Relaxed structures from a DFT study of interstitial C in SiGe (F-43m)

They can include metastable forms and reference structures, such as a clean host or a free molecule. Learned potentials proposed many of the starting structures, and made any amorphous part.

A periodic cell (CGe108Si108, charge +1, net moment 1 μB), relaxed in HSE06:
217
Lattice="-0.0001 0 -16.6403 16.6402 0 0.0001 0 -16.6402 0" pbc="T T T"
Ge 0.008 -5.548 -16.63
Ge 5.543 -5.548 -16.636
Ge 11.094 -5.548 -16.637
Ge 2.775 -2.774 -16.636
Ge 8.307 -2.776 -16.634
Ge 13.88 -2.777 -16.628
Si 1.388 -15.25 -15.256
Si 6.928 -15.252 -15.256
Si 12.474 -15.246 -15.281
Si 4.159 -12.478 -15.256
Si 9.698 -12.474 -15.265
Si 15.259 -12.472 -15.263
Si 1.388 -9.704 -15.257
Si 6.927 -9.701 -15.259
Si 12.478 -9.704 -15.256
Si 9.705 -6.932 -15.253
Si 15.254 -6.933 -15.253
Si 12.484 -4.162 -15.253
Si 9.706 -1.389 -15.262
Si 4.154 -6.913 -15.233
Si 1.391 -4.154 -15.241
Si 6.921 -4.162 -15.244
Si 4.158 -1.385 -15.249
Si 15.266 -1.384 -15.245
Ge 2.772 -16.635 -13.865
Ge 8.338 -16.63 -13.885
Ge -0.001 -13.863 -13.875
Ge 5.547 -13.861 -13.866
Ge 11.099 -13.856 -13.891
Ge 2.772 -11.091 -13.869
Ge 8.316 -11.085 -13.875
Ge 13.873 -11.085 -13.875
Ge 0.008 -8.31 -13.869
Ge 5.543 -8.316 -13.868
Ge 11.094 -8.316 -13.868
Ge 8.315 -5.548 -13.868
Ge 13.871 -5.546 -13.866
Ge 5.542 -2.765 -13.854
Ge 11.088 -2.778 -13.876
Ge 13.835 -0.004 -13.9
Ge 2.783 -5.499 -13.82
Ge 0.015 -2.766 -13.846
Si 4.168 -15.262 -12.481
Si 9.728 -15.246 -12.503
Si 15.188 -15.229 -12.534
Si 1.386 -12.48 -12.48
Si 6.94 -12.476 -12.485
Si 12.468 -12.461 -12.499
Si 4.159 -9.705 -12.482
Si 9.698 -9.695 -12.486
Si 15.259 -9.698 -12.488
Si 1.391 -6.92 -12.474
Si 6.921 -6.924 -12.482
Si 12.484 -6.932 -12.482
Si 9.71 -4.167 -12.487
Si 15.257 -4.157 -12.478
Si 1.397 -1.365 -12.451
Si 6.974 -1.393 -12.509
Si 12.468 -1.388 -12.494
Si 4.149 -4.076 -12.396
Ge 16.521 -0.018 -11.172
Ge 5.646 -16.598 -11.144
Ge 2.789 -13.867 -11.093
Ge 13.836 -13.852 -11.108
Ge 8.37 -13.84 -11.121
Ge -0.001 -11.085 -11.098
Ge 5.547 -11.095 -11.099
Ge 11.099 -11.069 -11.104
Ge 2.775 -8.316 -11.094
Ge 8.307 -8.314 -11.097
Ge 13.88 -8.308 -11.097
Ge 11.088 -5.556 -11.099
Ge 0.015 -5.525 -11.086
Ge 5.542 -5.534 -11.085
Ge 8.337 -2.778 -11.098
Ge 13.84 -2.788 -11.108
Ge 11.092 0.001 -11.104
Ge 2.804 -2.617 -10.937
Si 1.137 -15.107 -9.853
Si 7.01 -15.225 -9.735
Si 12.464 -15.245 -9.715
Si 4.168 -12.479 -9.698
Si 9.728 -12.457 -9.714
Si 15.189 -12.426 -9.731
Si 1.388 -9.704 -9.71
Si 6.928 -9.705 -9.708
Si 12.474 -9.679 -9.714
Si 4.159 -6.929 -9.705
Si 9.706 -6.942 -9.71
Si 15.266 -6.924 -9.704
Si 6.974 -4.189 -9.713
Si 12.468 -4.173 -9.708
Si 1.397 -4.131 -9.685
Si 9.718 -1.39 -9.711
Si 15.197 -1.392 -9.712
Si 4.405 -1.246 -9.566
Ge 5.646 -13.817 -8.362
Ge 11.092 -13.856 -8.321
Ge 16.521 -13.789 -8.302
Ge 2.772 -11.095 -8.325
Ge 8.338 -11.075 -8.33
Ge 13.836 -11.06 -8.316
Ge 0.004 -8.32 -8.32
Ge 5.542 -8.32 -8.32
Ge 11.084 -8.32 -8.32
Ge 8.338 -5.565 -8.31
Ge 13.835 -5.58 -8.324
Ge 2.772 -5.545 -8.315
Ge 16.521 -2.852 -8.338
Ge 5.646 -2.823 -8.278
Ge 11.092 -2.783 -8.32
Ge 2.001 0 -8.321
C 3.869 0 -8.32
Ge 8.344 0 -8.32
Ge 13.83 0 -8.32
Si 4.405 -15.394 -7.074
Si 1.398 -12.509 -6.955
Si 9.718 -15.25 -6.93
Si 15.197 -15.248 -6.928
Si 6.974 -12.451 -6.927
Si 12.468 -12.467 -6.932
Si 4.159 -9.711 -6.935
Si 9.706 -9.698 -6.931
Si 15.266 -9.716 -6.936
Si 12.474 -6.961 -6.926
Si 1.388 -6.936 -6.93
Si 6.928 -6.935 -6.932
Si 4.168 -4.161 -6.942
Si 9.728 -4.183 -6.926
Si 15.189 -4.214 -6.909
Si 7.01 -1.415 -6.905
Si 12.464 -1.395 -6.925
Si 1.137 -1.533 -6.788
Ge 2.804 -14.023 -5.703
Ge 0.015 -11.115 -5.554
Ge 5.542 -11.106 -5.555
Ge 16.521 -16.622 -5.469
Ge 8.337 -13.862 -5.542
Ge 13.84 -13.852 -5.532
Ge 11.088 -11.084 -5.542
Ge 2.775 -8.324 -5.546
Ge 8.308 -8.326 -5.544
Ge 13.88 -8.332 -5.543
Ge -0.001 -5.555 -5.543
Ge 11.099 -5.571 -5.536
Ge 5.547 -5.545 -5.541
Ge 2.789 -2.773 -5.547
Ge 8.37 -2.8 -5.52
Ge 13.836 -2.788 -5.532
Ge 5.646 -0.042 -5.497
Ge 11.092 0 -5.536
Si 1.398 -15.275 -4.189
Si 4.149 -12.564 -4.244
Si 9.71 -12.473 -4.153
Si 15.257 -12.483 -4.162
Si 1.392 -9.719 -4.166
Si 6.921 -9.716 -4.158
Si 12.485 -9.708 -4.158
Si 4.159 -6.935 -4.158
Si 9.698 -6.945 -4.154
Si 15.259 -6.942 -4.152
Si 1.386 -4.16 -4.16
Si 6.94 -4.164 -4.156
Si 4.168 -1.378 -4.159
Si 12.468 -15.252 -4.147
Si 6.974 -15.247 -4.131
Si 12.468 -4.179 -4.141
Si 9.728 -1.394 -4.137
Si 15.189 -1.411 -4.106
Ge 0.015 -13.874 -2.795
Ge 5.542 -13.875 -2.786
Ge 11.088 -13.862 -2.764
Ge 2.783 -11.14 -2.82
Ge 8.315 -11.092 -2.772
Ge 13.871 -11.094 -2.774
Ge 0.008 -8.33 -2.772
Ge 5.543 -8.324 -2.772
Ge 11.094 -8.323 -2.772
Ge 8.317 -5.555 -2.765
Ge 13.873 -5.555 -2.765
Ge 2.772 -5.549 -2.771
Ge -0.001 -2.777 -2.765
Ge 5.547 -2.779 -2.775
Ge 2.772 -0.005 -2.775
Ge 8.338 -0.01 -2.755
Ge 13.836 -16.636 -2.74
Ge 11.099 -2.784 -2.749
Si 4.159 -15.255 -1.391
Si 9.706 -15.251 -1.378
Si 15.266 -15.256 -1.396
Si 1.392 -12.486 -1.4
Si 6.921 -12.478 -1.396
Si 12.485 -12.478 -1.388
Si 4.154 -9.727 -1.407
Si 9.705 -9.707 -1.387
Si 15.254 -9.707 -1.387
Si 1.388 -6.936 -1.384
Si 6.928 -6.939 -1.381
Si 12.478 -6.936 -1.384
Si 4.159 -4.162 -1.385
Si 9.698 -4.166 -1.375
Si 15.259 -4.168 -1.378
Si 1.388 -1.39 -1.384
Si 6.928 -1.388 -1.385
Si 12.474 -1.394 -1.359
Ge 2.775 -13.866 -0.004
Ge 8.308 -13.864 -0.006
Ge 13.88 -13.863 -0.012
Ge 0.008 -11.092 -0.01
Ge 5.543 -11.092 -0.004
Ge 11.094 -11.092 -0.003
Ge 2.778 -8.32 0
Ge 8.321 -8.32 0
Ge 13.868 -8.32 0
Ge 0.004 0 0
Ge 5.542 0 0
Ge 11.085 0 0

A periodic cell (CGe108Si108, charge -1, net moment 1 μB), relaxed in HSE06:
217
Lattice="-0.0001 0 -16.6403 16.6402 0 0.0001 0 -16.6402 0" pbc="T T T"
Ge 2.778 -8.318 -16.638
Ge 0.01 -5.547 -16.63
Ge 5.54 -5.546 -16.638
Ge 11.093 -5.547 -16.638
Ge 2.774 -2.771 -16.637
Ge 8.304 -2.775 -16.637
Ge 13.881 -2.775 -16.629
Ge 11.084 0.001 -16.636
Si 1.39 -15.253 -15.251
Si 6.924 -15.253 -15.251
Si 12.473 -15.246 -15.284
Si 4.156 -12.482 -15.251
Si 9.695 -12.475 -15.264
Si 15.264 -12.475 -15.26
Si 1.389 -9.708 -15.255
Si 6.925 -9.702 -15.258
Si 12.479 -9.705 -15.256
Si 9.704 -6.932 -15.252
Si 15.256 -6.933 -15.253
Si 12.486 -4.161 -15.253
Si 9.706 -1.388 -15.266
Si 4.151 -6.91 -15.23
Si 1.392 -4.151 -15.238
Si 6.918 -4.16 -15.245
Si 4.157 -1.383 -15.244
Si 15.266 -1.383 -15.242
Ge 2.772 -16.636 -13.853
Ge 8.343 -16.634 -13.89
Ge 5.536 -13.869 -13.855
Ge 11.098 -13.856 -13.892
Ge 16.638 -13.866 -13.866
Ge 2.765 -11.1 -13.86
Ge 8.312 -11.088 -13.872
Ge 13.875 -11.086 -13.874
Ge 0.01 -8.309 -13.868
Ge 5.539 -8.317 -13.867
Ge 11.093 -8.317 -13.868
Ge 8.312 -5.547 -13.868
Ge 13.873 -5.544 -13.865
Ge 11.087 -2.778 -13.877
Ge 13.83 0 -13.902
Ge 2.789 -5.492 -13.813
Ge 0.02 -2.76 -13.839
Ge 5.546 -2.764 -13.85
Si 4.17 -15.272 -12.457
Si 9.725 -15.246 -12.502
Si 15.184 -15.24 -12.533
Si 1.392 -12.498 -12.46
Si 6.937 -12.481 -12.481
Si 12.468 -12.463 -12.5
Si 4.157 -9.709 -12.479
Si 9.695 -9.697 -12.485
Si 15.263 -9.699 -12.486
Si 1.392 -6.917 -12.472
Si 6.918 -6.924 -12.48
Si 12.486 -6.933 -12.482
Si 9.71 -4.167 -12.487
Si 15.258 -4.155 -12.475
Si 6.982 -1.385 -12.513
Si 12.467 -1.389 -12.493
Si 4.145 -4.062 -12.383
Si 1.399 -1.366 -12.435
Ge 16.527 -0.003 -11.168
Ge 2.77 -13.9 -11.06
Ge 8.36 -13.851 -11.113
Ge 13.835 -13.851 -11.11
Ge 5.537 -11.107 -11.092
Ge 11.097 -11.071 -11.104
Ge 16.635 -11.09 -11.095
Ge 2.774 -8.316 -11.091
Ge 8.304 -8.316 -11.096
Ge 13.881 -8.308 -11.095
Ge 11.087 -5.557 -11.099
Ge 0.02 -5.519 -11.081
Ge 5.546 -5.529 -11.084
Ge 8.335 -2.78 -11.1
Ge 13.843 -2.782 -11.103
Ge 5.632 0.001 -11.134
Ge 11.089 0 -11.102
Ge 2.827 -2.594 -10.915
Si 1.125 -15.145 -9.817
Si 6.983 -15.227 -9.737
Si 12.466 -15.247 -9.714
Si 4.171 -12.502 -9.688
Si 9.723 -12.46 -9.715
Si 15.168 -12.412 -9.726
Si 1.39 -9.711 -9.707
Si 6.925 -9.709 -9.707
Si 12.466 -9.673 -9.714
Si 4.157 -6.924 -9.704
Si 9.706 -6.945 -9.709
Si 15.266 -6.922 -9.703
Si 6.982 -4.192 -9.706
Si 12.467 -4.172 -9.709
Si 1.399 -4.114 -9.687
Si 9.709 -1.387 -9.707
Si 15.209 -1.392 -9.712
Si 4.371 -1.207 -9.528
C 3.883 -16.638 -8.32
Ge 11.089 -13.859 -8.32
Ge 5.65 -13.814 -8.328
Ge 16.51 -13.785 -8.339
Ge 2.771 -11.109 -8.323
Ge 8.347 -11.066 -8.325
Ge 13.822 -11.049 -8.317
Ge 0.006 -8.32 -8.32
Ge 5.539 -8.321 -8.32
Ge 11.084 -8.315 -8.32
Ge 8.342 -5.569 -8.314
Ge 13.83 -5.582 -8.321
Ge 2.772 -5.533 -8.316
Ge 5.632 -2.813 -8.319
Ge 11.089 -2.781 -8.32
Ge 16.527 -2.847 -8.324
Ge 8.325 0.001 -8.32
Ge 13.838 0.001 -8.319
Ge 2.032 -16.456 -8.136
Si 4.423 -15.439 -7.12
Si 1.398 -12.543 -6.968
Si 4.171 -4.137 -6.952
Si 9.709 -15.252 -6.933
Si 15.217 -15.251 -6.931
Si 12.467 -12.468 -6.931
Si 6.988 -12.439 -6.93
Si 4.158 -9.719 -6.936
Si 9.71 -9.691 -6.931
Si 15.269 -9.721 -6.936
Si 12.473 -6.963 -6.926
Si 1.39 -6.93 -6.933
Si 6.924 -6.931 -6.933
Si 9.725 -4.182 -6.926
Si 15.184 -4.212 -6.92
Si 6.983 -1.417 -6.907
Si 12.466 -1.394 -6.927
Si 1.126 -1.497 -6.826
Ge 2.831 -14.072 -5.753
Ge 0.027 -11.131 -5.566
Ge 5.543 -11.112 -5.551
Ge 2.77 -2.74 -5.58
Ge 8.338 -13.858 -5.539
Ge 13.846 -13.861 -5.541
Ge 11.089 -11.082 -5.541
Ge 2.775 -8.325 -5.55
Ge 8.304 -8.324 -5.544
Ge 13.885 -8.332 -5.545
Ge 11.098 -5.572 -5.537
Ge 5.536 -5.534 -5.549
Ge 16.638 -5.546 -5.547
Ge 8.36 -2.792 -5.531
Ge 13.835 -2.79 -5.531
Ge 5.65 -0.007 -5.495
Ge 11.089 0 -5.539
Ge 16.51 -0.019 -5.466
Si 4.137 -12.579 -4.259
Si 1.398 -15.287 -4.223
Si 9.711 -12.471 -4.151
Si 15.261 -12.488 -4.168
Si 1.393 -9.727 -4.171
Si 6.917 -9.715 -4.16
Si 12.488 -9.707 -4.159
Si 4.156 -6.931 -4.162
Si 9.695 -6.944 -4.155
Si 15.264 -6.939 -4.156
Si 6.937 -4.16 -4.161
Si 1.392 -4.14 -4.178
Si 4.171 -1.368 -4.182
Si 12.467 -15.251 -4.148
Si 6.988 -15.25 -4.12
Si 12.468 -4.179 -4.143
Si 9.723 -1.394 -4.14
Si 15.168 -1.405 -4.093
Ge 0.027 -13.886 -2.811
Ge 5.543 -13.87 -2.792
Ge 11.089 -13.861 -2.763
Ge 2.793 -11.144 -2.825
Ge 8.311 -11.092 -2.772
Ge 13.876 -11.098 -2.778
Ge 0.011 -8.333 -2.777
Ge 5.539 -8.322 -2.773
Ge 11.094 -8.324 -2.774
Ge 8.312 -5.552 -2.768
Ge 13.875 -5.554 -2.766
Ge 2.765 -5.54 -2.78
Ge 5.537 -2.771 -2.787
Ge 11.097 -2.783 -2.752
Ge 16.635 -2.774 -2.771
Ge 2.771 -0.003 -2.789
Ge 13.822 -16.637 -2.729
Ge 8.347 -0.005 -2.747
Si 4.158 -15.256 -1.399
Si 9.71 -15.251 -1.371
Si 15.269 -15.255 -1.401
Si 1.393 -12.49 -1.408
Si 6.917 -12.48 -1.395
Si 12.488 -12.479 -1.388
Si 4.15 -9.726 -1.406
Si 9.704 -9.708 -1.388
Si 15.257 -9.709 -1.389
Si 1.389 -6.934 -1.388
Si 6.925 -6.938 -1.382
Si 12.479 -6.936 -1.385
Si 4.158 -4.158 -1.39
Si 9.695 -4.165 -1.377
Si 15.263 -4.165 -1.379
Si 1.39 -1.387 -1.391
Si 6.925 -1.387 -1.39
Si 12.467 -1.393 -1.353
Ge 2.775 -13.869 -0.005
Ge 8.304 -13.864 -0.004
Ge 13.885 -13.865 -0.012
Ge 0.011 -11.096 -0.013
Ge 5.539 -11.093 -0.002
Ge 11.094 -11.093 -0.004
Ge 8.319 -8.32 0
Ge 13.87 -8.321 -0.001
Ge 0.006 0 -0.001
Ge 5.539 0.001 -0.001

A periodic cell (CGe108Si108), relaxed in HSE06:
217
Lattice="-0.0001 0 -16.6403 16.6402 0 0.0001 0 -16.6402 0" pbc="T T T"
Ge 0.011 -5.547 -16.629
Ge 5.542 -5.547 -16.637
Ge 11.094 -5.547 -16.637
Ge 2.776 -2.772 -16.635
Ge 8.306 -2.775 -16.636
Ge 13.882 -2.776 -16.629
Si 1.39 -15.252 -15.253
Si 6.926 -15.253 -15.252
Si 12.474 -15.245 -15.279
Si 4.159 -12.481 -15.253
Si 9.697 -12.475 -15.263
Si 15.263 -12.474 -15.26
Si 1.391 -9.706 -15.254
Si 6.927 -9.702 -15.258
Si 12.48 -9.704 -15.255
Si 9.705 -6.932 -15.252
Si 15.257 -6.933 -15.253
Si 12.486 -4.162 -15.254
Si 9.71 -1.388 -15.268
Si 4.154 -6.911 -15.231
Si 1.393 -4.152 -15.237
Si 6.92 -4.161 -15.244
Si 4.159 -1.384 -15.245
Si 15.266 -1.384 -15.243
Ge 2.772 -16.635 -13.858
Ge 8.346 -16.633 -13.892
Ge 0.001 -13.863 -13.871
Ge 5.54 -13.866 -13.857
Ge 11.098 -13.856 -13.888
Ge 2.771 -11.097 -13.863
Ge 8.314 -11.088 -13.872
Ge 13.876 -11.085 -13.874
Ge 0.011 -8.309 -13.867
Ge 5.542 -8.317 -13.867
Ge 11.094 -8.317 -13.867
Ge 8.315 -5.547 -13.867
Ge 13.873 -5.546 -13.866
Ge 5.547 -2.763 -13.85
Ge 11.088 -2.779 -13.879
Ge 13.833 -0.003 -13.9
Ge 2.788 -5.494 -13.813
Ge 0.017 -2.763 -13.841
Si 4.17 -15.27 -12.466
Si 9.724 -15.245 -12.5
Si 15.187 -15.233 -12.536
Si 1.394 -12.492 -12.468
Si 6.938 -12.479 -12.48
Si 12.47 -12.462 -12.498
Si 4.159 -9.707 -12.479
Si 9.697 -9.697 -12.485
Si 15.263 -9.699 -12.486
Si 1.393 -6.918 -12.472
Si 6.92 -6.924 -12.481
Si 12.486 -6.934 -12.482
Si 9.712 -4.167 -12.487
Si 15.257 -4.156 -12.476
Si 6.987 -1.388 -12.515
Si 12.465 -1.388 -12.494
Si 4.151 -4.065 -12.385
Si 1.399 -1.366 -12.441
Ge 16.514 -0.016 -11.171
Ge 5.638 -16.63 -11.144
Ge 2.781 -13.889 -11.07
Ge 13.838 -13.852 -11.107
Ge 8.359 -13.849 -11.111
Ge 0.001 -11.089 -11.096
Ge 5.54 -11.102 -11.094
Ge 11.098 -11.071 -11.103
Ge 2.776 -8.315 -11.092
Ge 8.306 -8.316 -11.095
Ge 13.882 -8.31 -11.096
Ge 11.088 -5.559 -11.099
Ge 0.017 -5.522 -11.083
Ge 5.547 -5.531 -11.083
Ge 8.339 -2.78 -11.1
Ge 13.836 -2.788 -11.108
Ge 11.088 0 -11.102
Ge 2.82 -2.6 -10.919
Si 1.119 -15.125 -9.834
Si 6.983 -15.227 -9.733
Si 12.462 -15.245 -9.715
Si 4.171 -12.493 -9.689
Si 9.724 -12.459 -9.715
Si 15.187 -12.424 -9.727
Si 1.39 -9.706 -9.707
Si 6.926 -9.708 -9.707
Si 12.474 -9.68 -9.714
Si 4.159 -6.925 -9.704
Si 9.71 -6.948 -9.708
Si 15.266 -6.923 -9.704
Si 6.987 -4.195 -9.708
Si 12.465 -4.174 -9.707
Si 1.399 -4.121 -9.686
Si 9.71 -1.387 -9.707
Si 15.193 -1.394 -9.713
Si 4.402 -1.212 -9.531
Ge 11.088 -13.858 -8.32
Ge 5.638 -13.815 -8.33
Ge 16.514 -13.788 -8.303
Ge 2.772 -11.102 -8.325
Ge 8.346 -11.068 -8.327
Ge 13.833 -11.059 -8.316
Ge 0.005 -8.32 -8.32
Ge 5.541 -8.32 -8.32
Ge 11.09 -8.32 -8.32
Ge 8.346 -5.572 -8.312
Ge 13.833 -5.58 -8.323
Ge 2.772 -5.538 -8.315
Ge 16.514 -2.852 -8.336
Ge 5.638 -2.824 -8.309
Ge 11.088 -2.782 -8.32
Ge 2.043 0 -8.32
C 3.878 0 -8.319
Ge 8.327 0 -8.32
Ge 13.829 0 -8.32
Si 4.402 -15.427 -7.108
Si 1.399 -12.518 -6.953
Si 9.71 -15.252 -6.932
Si 15.193 -15.246 -6.926
Si 12.465 -12.466 -6.932
Si 6.987 -12.444 -6.931
Si 4.159 -9.715 -6.935
Si 9.71 -9.691 -6.931
Si 15.266 -9.716 -6.935
Si 12.474 -6.959 -6.925
Si 1.39 -6.933 -6.932
Si 6.926 -6.932 -6.932
Si 9.724 -4.18 -6.924
Si 15.187 -4.216 -6.912
Si 4.171 -4.146 -6.95
Si 6.983 -1.413 -6.906
Si 12.462 -1.395 -6.924
Si 1.119 -1.515 -6.805
Ge 2.821 -14.04 -5.72
Ge 0.017 -11.118 -5.556
Ge 5.547 -11.109 -5.557
Ge 2.781 -2.751 -5.569
Ge 16.514 -16.624 -5.468
Ge 8.339 -13.859 -5.539
Ge 13.836 -13.852 -5.531
Ge 11.088 -11.081 -5.54
Ge 2.776 -8.324 -5.547
Ge 8.306 -8.323 -5.544
Ge 13.882 -8.33 -5.543
Ge 0.001 -5.551 -5.543
Ge 11.098 -5.568 -5.536
Ge 5.54 -5.537 -5.545
Ge 8.359 -2.791 -5.528
Ge 13.838 -2.787 -5.532
Ge 5.638 -0.01 -5.495
Ge 11.088 0 -5.537
Si 4.151 -12.574 -4.254
Si 1.399 -15.273 -4.198
Si 9.712 -12.472 -4.152
Si 15.257 -12.483 -4.163
Si 1.393 -9.722 -4.167
Si 6.92 -9.716 -4.158
Si 12.486 -9.706 -4.157
Si 4.159 -6.933 -4.16
Si 9.697 -6.943 -4.154
Si 15.263 -6.941 -4.153
Si 6.938 -4.161 -4.159
Si 1.394 -4.148 -4.172
Si 4.17 -1.369 -4.173
Si 6.987 -15.252 -4.124
Si 12.465 -15.252 -4.145
Si 12.47 -4.178 -4.141
Si 9.724 -1.395 -4.139
Si 15.187 -1.407 -4.103
Ge 0.017 -13.877 -2.798
Ge 5.547 -13.877 -2.789
Ge 11.088 -13.861 -2.76
Ge 2.788 -11.146 -2.826
Ge 8.315 -11.092 -2.772
Ge 13.873 -11.094 -2.774
Ge 0.011 -8.331 -2.772
Ge 5.542 -8.323 -2.773
Ge 11.094 -8.322 -2.772
Ge 8.314 -5.552 -2.767
Ge 13.876 -5.554 -2.765
Ge 2.771 -5.543 -2.776
Ge 0.002 -2.776 -2.769
Ge 5.54 -2.774 -2.782
Ge 11.098 -2.783 -2.751
Ge 2.772 -0.005 -2.782
Ge 13.833 -16.636 -2.739
Ge 8.346 -0.007 -2.747
Si 4.159 -15.255 -1.395
Si 9.71 -15.251 -1.371
Si 15.266 -15.256 -1.396
Si 1.393 -12.488 -1.402
Si 6.92 -12.479 -1.395
Si 12.486 -12.478 -1.386
Si 4.154 -9.728 -1.408
Si 9.705 -9.707 -1.387
Si 15.257 -9.707 -1.386
Si 1.391 -6.934 -1.385
Si 6.927 -6.938 -1.381
Si 12.48 -6.935 -1.384
Si 4.159 -4.159 -1.387
Si 9.697 -4.165 -1.376
Si 15.263 -4.166 -1.379
Si 1.39 -1.387 -1.386
Si 6.926 -1.387 -1.387
Si 12.475 -1.394 -1.36
Ge 2.776 -13.868 -0.004
Ge 8.306 -13.864 -0.003
Ge 13.882 -13.863 -0.01
Ge 0.011 -11.093 -0.01
Ge 5.542 -11.093 -0.002
Ge 11.094 -11.092 -0.002
Ge 2.78 -8.32 0.001
Ge 8.32 -8.32 0.001
Ge 13.869 -8.32 0.001
Ge 0.005 0 0.001
Ge 5.541 0 0.001
Ge 11.09 0 0.001
